Relaxed structures: I4/mcm CoSn2(110) on P63/mmc Ru(10-10)

1 cell of CoSn2(110) on 2 of Ru(10-10), with [1-11] along [1-21-3]; the film is strained by −0.3% and −4.1% in the plane and +1.5% along its normal. The learned potential PET-MAD placed the film on the substrate, for up to three pairs of terminations. DFT then relaxed up to 6 Å on each side of the interface, with the rest of the substrate held and the rest of the film rigid, and the same atoms of each slab alone.

The interface (6 Co, 20 Ru and 12 Sn atoms), relaxed in r2SCAN+rVV10:
38
Lattice="2.6992 4.2669 0 -2.6992 4.2669 0 0 0 38.4" pbc="T T F"
Ru 0.001 3.196 7.455
Ru 0.001 7.463 7.455
Ru -1.348 5.33 8.116
Ru 1.352 5.33 8.116
Ru -1.35 3.199 9.64
Ru 1.349 3.199 9.64
Ru 0 1.065 10.409
Ru 0 5.332 10.409
Ru -0.001 3.2 11.994
Ru -0.001 7.466 11.994
Ru -1.35 5.335 12.755
Ru 1.349 5.331 12.755
Ru -1.35 3.2 14.316
Ru 1.349 3.199 14.336
Ru -0.001 1.066 15.091
Ru 0 5.333 15.091
Ru -0.023 3.2 16.584
Ru 0.022 7.466 16.584
Ru -1.35 5.284 17.43
Ru 1.349 5.382 17.43
Sn 1.35 3.2 18.976
Co 0 1.067 19.745
Co 0 5.334 19.746
Sn -1.349 3.201 20.214
Sn 1.35 4.64 21.967
Sn -1.349 6.029 21.967
Sn -1.349 3.201 23.396
Co 0.001 1.067 24.212
Co 0.001 5.335 24.217
Sn 1.351 3.201 24.973
Sn -1.35 4.628 26.452
Sn 1.348 6.045 26.452
Sn 1.35 3.202 27.985
Co 0.001 1.069 28.622
Co 0 5.335 28.624
Sn -1.35 3.2 29.513
Sn 1.35 4.701 30.975
Sn -1.351 5.96 30.98

The strained slab of I4/mcm CoSn2(110) alone (6 Co and 12 Sn atoms), relaxed in r2SCAN+rVV10:
18
Lattice="2.6992 4.2669 0 -2.6992 4.2669 0 0 0 25.6" pbc="T T F"
Sn 1.353 3.202 6.749
Co 0.003 1.068 7.712
Co 0.003 5.335 7.713
Sn -1.346 3.202 8.056
Sn 1.353 4.636 9.83
Sn -1.346 6.035 9.83
Sn -1.346 3.202 11.228
Co 0.003 1.068 12.061
Co 0.003 5.336 12.066
Sn 1.353 3.202 12.822
Sn -1.347 4.629 14.301
Sn 1.351 6.046 14.301
Sn 1.352 3.203 15.834
Co 0.003 1.07 16.471
Co 0.002 5.337 16.473
Sn -1.347 3.201 17.362
Sn 1.353 4.702 18.824
Sn -1.348 5.961 18.829

The interface (6 Co, 20 Ru and 12 Sn atoms), relaxed in r2SCAN+rVV10:
38
Lattice="2.6992 4.2669 0 -2.6992 4.2669 0 0 0 38.4" pbc="T T F"
Ru 0.001 3.196 7.384
Ru 0.001 7.463 7.384
Ru -1.348 5.33 8.046
Ru 1.352 5.33 8.046
Ru -1.35 3.199 9.569
Ru 1.349 3.199 9.569
Ru 0 1.065 10.339
Ru 0 5.332 10.339
Ru -0.001 3.2 11.924
Ru -0.001 7.466 11.924
Ru -1.349 5.333 12.701
Ru 1.352 5.333 12.687
Ru -1.351 3.2 14.251
Ru 1.348 3.2 14.251
Ru 0.02 5.334 15.035
Ru -0.002 1.067 15.056
Ru -0.001 3.21 16.504
Ru 0 7.458 16.505
Ru -1.319 5.335 17.322
Ru 1.322 5.334 17.474
Sn 0.238 2.637 19.096
Sn 0.238 8.038 19.098
Sn 0.278 5.337 20.331
Co -1.083 3.224 21.253
Co 1.616 3.184 21.254
Sn 0.257 1.071 22.014
Sn 0.277 3.906 23.511
Sn 0.277 6.771 23.511
Sn 0.275 1.072 25.017
Co -1.076 3.205 25.775
Co 1.623 3.205 25.78
Sn 0.273 5.339 26.587
Sn 0.273 2.507 28
Sn -2.427 3.906 27.999
Sn 0.272 5.339 29.791
Co -1.077 3.204 30.088
Co 1.622 3.205 30.088
Sn 0.274 1.073 31.065

The strained slab of I4/mcm CoSn2(110) alone (6 Co and 12 Sn atoms), relaxed in r2SCAN+rVV10:
18
Lattice="2.6992 4.2669 0 -2.6992 4.2669 0 0 0 25.6" pbc="T T F"
Sn 0.304 2.57 6.694
Sn -2.395 3.853 6.694
Sn 0.304 5.345 8.226
Co -1.045 3.212 9.066
Co 1.654 3.212 9.067
Sn 0.304 1.079 9.68
Sn 0.305 3.914 11.278
Sn 0.304 6.778 11.278
Sn 0.305 1.08 12.774
Co -1.046 3.212 13.532
Co 1.653 3.213 13.536
Sn 0.304 5.346 14.344
Sn 0.303 2.514 15.756
Sn -2.397 3.913 15.756
Sn 0.302 5.347 17.548
Co -1.046 3.212 17.845
Co 1.652 3.213 17.845
Sn 0.304 1.081 18.822

The interface (6 Co, 20 Ru and 12 Sn atoms), relaxed in r2SCAN+rVV10:
38
Lattice="2.6992 4.2669 0 -2.6992 4.2669 0 0 0 38.4" pbc="T T F"
Ru 0.001 3.196 6.822
Ru 0.001 7.463 6.822
Ru -1.348 5.33 7.483
Ru 1.352 5.33 7.483
Ru -1.35 3.199 9.007
Ru 1.349 3.199 9.007
Ru 0 1.065 9.777
Ru 0 5.332 9.777
Ru -0.001 3.2 11.361
Ru -0.001 7.466 11.361
Ru -1.353 5.333 12.122
Ru 1.352 5.333 12.121
Ru -1.349 3.199 13.694
Ru 1.35 3.199 13.694
Ru 0.001 5.332 14.448
Ru 0 1.065 14.487
Ru 0.001 3.215 15.956
Ru 0.001 7.45 15.954
Ru -1.342 5.333 16.759
Ru 1.344 5.333 16.762
Sn 0.015 2.6 18.61
Sn 0.015 8.055 18.606
Co -1.332 3.2 20.647
Co 1.365 3.199 20.646
Sn 0.017 5.333 20.737
Sn 0.017 2.487 22.715
Sn 0.017 8.185 22.709
Sn 0.018 5.337 24.227
Co -1.333 3.204 24.99
Co 1.367 3.203 24.985
Sn 0.017 1.07 25.746
Sn 0.015 3.913 27.23
Sn 0.016 6.755 27.207
Sn 0.018 1.039 28.87
Co -1.326 3.192 29.33
Co 1.358 3.193 29.328
Sn 0.02 5.574 30.515
Sn 0.018 2.883 31.616

The strained slab of I4/mcm CoSn2(110) alone (6 Co and 12 Sn atoms), relaxed in r2SCAN+rVV10:
18
Lattice="2.6992 4.2669 0 -2.6992 4.2669 0 0 0 26.88" pbc="T T F"
Sn 0.026 7.088 6.781
Sn 0.026 1.23 7.931
Co -1.311 3.183 9.045
Co 1.363 3.183 9.045
Sn 0.026 5.307 9.55
Sn 0.025 2.473 11.208
Sn 0.026 8.15 11.167
Sn 0.026 5.333 12.682
Co -1.325 3.2 13.444
Co 1.375 3.199 13.44
Sn 0.025 1.066 14.201
Sn 0.023 3.909 15.684
Sn 0.024 6.751 15.662
Sn 0.026 1.035 17.324
Co -1.318 3.188 17.784
Co 1.366 3.189 17.783
Sn 0.028 5.57 18.97
Sn 0.026 2.879 20.07
